Relaxed structures: Si0.5Ge0.5/Si0.9375Ge0.0625 on Si(001)

Each layer is strained to the substrate's lattice, and an alloy is one quasirandom cell.

A superlattice of the two layers (Ge24Si72), relaxed in r2SCAN:
96
Lattice="7.682 0 0 0 7.682 0 0 0 33.1843" pbc="T T T"
Ge 3.842 0 0.702
Si 0 3.844 0.706
Si 3.841 3.841 0.686
Ge 7.681 7.679 0.724
Si 5.752 0.021 2.118
Si 5.753 3.821 2.056
Si 1.929 3.864 2.055
Si 1.93 7.659 2.117
Ge 1.945 1.937 3.469
Si 5.736 1.938 3.459
Si 1.947 5.744 3.46
Ge 5.736 5.745 3.472
Si 3.87 1.951 4.869
Ge 7.648 1.952 4.879
Ge 0.034 5.73 4.88
Si 3.811 5.731 4.871
Ge 3.841 0 6.246
Si 3.841 3.841 6.248
Ge 0 0 6.309
Si 0 3.841 6.306
Ge 1.939 0.032 7.742
Ge 1.936 3.81 7.68
Ge 5.746 3.872 7.68
Ge 5.743 7.65 7.742
Si 1.952 1.941 9.144
Ge 5.732 1.939 9.144
Ge 1.95 5.743 9.143
Si 5.73 5.741 9.144
Ge 0.032 1.954 10.548
Si 3.813 1.953 10.546
Si 3.868 5.729 10.546
Ge 7.65 5.728 10.548
Ge 3.841 0 11.92
Si 3.841 3.841 11.934
Ge 0 0 11.983
Si 0 3.841 11.99
Si 5.745 3.811 13.318
Si 1.936 3.87 13.318
Si 5.742 0.03 13.352
Si 1.94 7.652 13.354
Ge 1.953 1.927 14.71
Si 5.73 1.927 14.719
Si 1.952 5.754 14.72
Ge 5.729 5.756 14.707
Si 3.864 1.925 16.131
Ge 7.657 1.924 16.122
Ge 0.023 5.758 16.121
Si 3.82 5.757 16.13
Si 0 0 17.523
Si 3.844 3.842 17.491
Si 7.679 3.841 17.528
Si 3.841 7.681 17.485
Si 1.929 0.004 18.863
Si 1.928 3.837 18.859
Si 5.754 3.847 18.87
Si 5.753 7.676 18.865
Si 1.928 1.925 20.223
Si 5.755 1.919 20.223
Si 1.926 5.757 20.217
Si 5.756 5.763 20.236
Si 0.002 1.924 21.572
Si 3.839 1.924 21.592
Si 0.006 5.758 21.582
Si 3.834 5.758 21.593
Si 0.024 0.006 22.925
Si 3.816 0 22.939
Si 0.001 3.835 22.946
Si 3.84 3.841 22.961
Si 1.915 0.005 24.313
Ge 5.767 0.004 24.314
Si 1.915 3.836 24.316
Si 5.767 3.837 24.317
Si 1.919 1.92 25.686
Si 5.762 1.944 25.708
Si 5.786 5.738 25.686
Si 1.896 5.762 25.664
Si 0.005 1.923 27.056
Si 3.836 1.923 27.058
Si 0.005 5.759 27.055
Ge 3.837 5.759 27.057
Si 0 0.001 28.416
Si 3.841 0.025 28.441
Si 0.006 3.84 28.416
Si 3.835 3.817 28.441
Si 1.914 0.002 29.791
Si 5.768 0.007 29.79
Si 1.914 3.839 29.788
Si 5.768 3.835 29.777
Si 1.912 1.924 31.149
Si 1.917 5.758 31.149
Si 5.764 5.755 31.136
Si 5.77 1.927 31.154
Si 0.004 1.941 32.519
Si 3.837 1.942 32.495
Si 3.847 5.74 32.494
Si 7.676 5.741 32.507
